Relaxed crystal structures

GaCl (C2/m), relaxed in HSE06+D3:
{"group": "C2/m", "cell": {"a": 8.752, "b": 4.601, "c": 5.908, "beta": 116.72}, "sites": [["Ga", "4i", 0.1991, 0, -0.0015], ["Cl", "4i", 0.095, 0, 0.312]]}

Ga2I3 (P21/c), relaxed in HSE06+D3:
{"group": "P2_1/n", "cell": {"a": 11.137, "b": 8.557, "c": 7.576, "beta": 91.55}, "sites": [["Ga", "4e", 0.2313, 0.3771, 0.9502], ["Ga", "4e", 0.0576, 0.4014, 0.43], ["I", "4e", 0.2676, 0.5088, 0.3544], ["I", "4e", 0.9521, 0.2974, 0.1442], ["I", "4e", 0.0769, 0.1665, 0.6473]]}

GaAlAs2 (P-4m2), relaxed in HSE06+D3:
{"group": "P-4m2", "cell": {"a": 3.97, "c": 5.607}, "sites": [["Al", "1a", 0, 0, 0], ["Ga", "1c", 0.5, 0.5, 0.5], ["As", "2g", 0, 0.5, 0.2492]]}

BeGaAsI (P-3m1), relaxed in HSE06+D3:
{"group": "P-3m1", "cell": {"a": 3.915, "c": 14.251}, "sites": [["Ga", "2c", 0, 0, 0.0853], ["As", "2d", "1/3", "2/3", 0.1504], ["Be", "2d", "1/3", "2/3", 0.2969], ["I", "2d", "2/3", "1/3", 0.377]]}

ZnGaAsI (P-3m1), relaxed in r2SCAN+rVV10:
{"group": "P-3m1", "cell": {"a": 4.045, "c": 15.277}, "sites": [["Ga", "2c", 0, 0, 0.0802], ["As", "2d", "1/3", "2/3", 0.1359], ["Zn", "2d", "1/3", "2/3", 0.2883], ["I", "2d", "2/3", "1/3", 0.3834]]}

ZnGaAsI (P63/mmc), relaxed in HSE06+D3:
{"group": "P6_3/mmc", "cell": {"a": 4.01, "c": 30.27}, "sites": [["Ga", "4e", 0, 0, 0.2094], ["As", "4f", "2/3", "1/3", 0.1812], ["Zn", "4f", "2/3", "1/3", 0.1043], ["I", "4f", "1/3", "2/3", 0.0561]]}

ZnGaTeI (P-3m1), relaxed in r2SCAN+rVV10:
{"group": "P-3m1", "cell": {"a": 4.069, "c": 17.311}, "sites": [["Te", "2d", "1/3", "2/3", 0.1019], ["Ga", "2d", "2/3", "1/3", 0.1751], ["Zn", "2d", "2/3", "1/3", 0.3123], ["I", "2d", "1/3", "2/3", 0.3969]]}

ZnGaAsBr (P63/mmc), relaxed in r2SCAN+rVV10:
{"group": "P6_3/mmc", "cell": {"a": 3.942, "c": 29.26}, "sites": [["Ga", "4e", 0, 0, 0.2081], ["As", "4f", "2/3", "1/3", 0.1775], ["Zn", "4f", "2/3", "1/3", 0.098], ["Br", "4f", "1/3", "2/3", 0.0549]]}

BeGa2As2I2 (P-421m), relaxed in r2SCAN+rVV10:
{"group": "P-42_1m", "cell": {"a": 5.593, "c": 11.786}, "sites": [["Be", "2c", 0, 0.5, 0.2326], ["Ga", "2a", 0, 0, 0], ["Ga", "2c", 0, 0.5, 0.7831], ["As", "4e", 0.2307, 0.7307, 0.1216], ["I", "4e", 0.2581, 0.7581, 0.635]]}

GaAlAsI (Cmcm), relaxed in r2SCAN+rVV10:
{"group": "Cmcm", "cell": {"a": 4.026, "b": 26.786, "c": 4.181}, "sites": [["Ga", "4c", 0, 0.0221, 0.25], ["As", "4c", 0, 0.5788, 0.25], ["Al", "4c", 0, 0.3754, 0.25], ["I", "4c", 0, 0.8075, 0.25]]}

BeGaAsI (I-4m2), relaxed in HSE06+D3:
{"group": "I-4m2", "cell": {"a": 3.909, "c": 24.888}, "sites": [["Ga", "2a", 0, 0, 0], ["Ga", "2c", 0, 0.5, 0.25], ["As", "4f", 0, 0.5, 0.0584], ["Be", "4e", 0, 0, 0.4025], ["I", "4f", 0, 0.5, 0.8348]]}

CuGaI2 (P-3m1), relaxed in HSE06+D3:
{"group": "P-3m1", "cell": {"a": 4.207, "c": 16.338}, "sites": [["I", "2d", "1/3", "2/3", 0.1019], ["Cu", "2d", "2/3", "1/3", 0.1498], ["Ga", "2d", "2/3", "1/3", 0.2952], ["I", "2d", "1/3", "2/3", 0.3971]]}
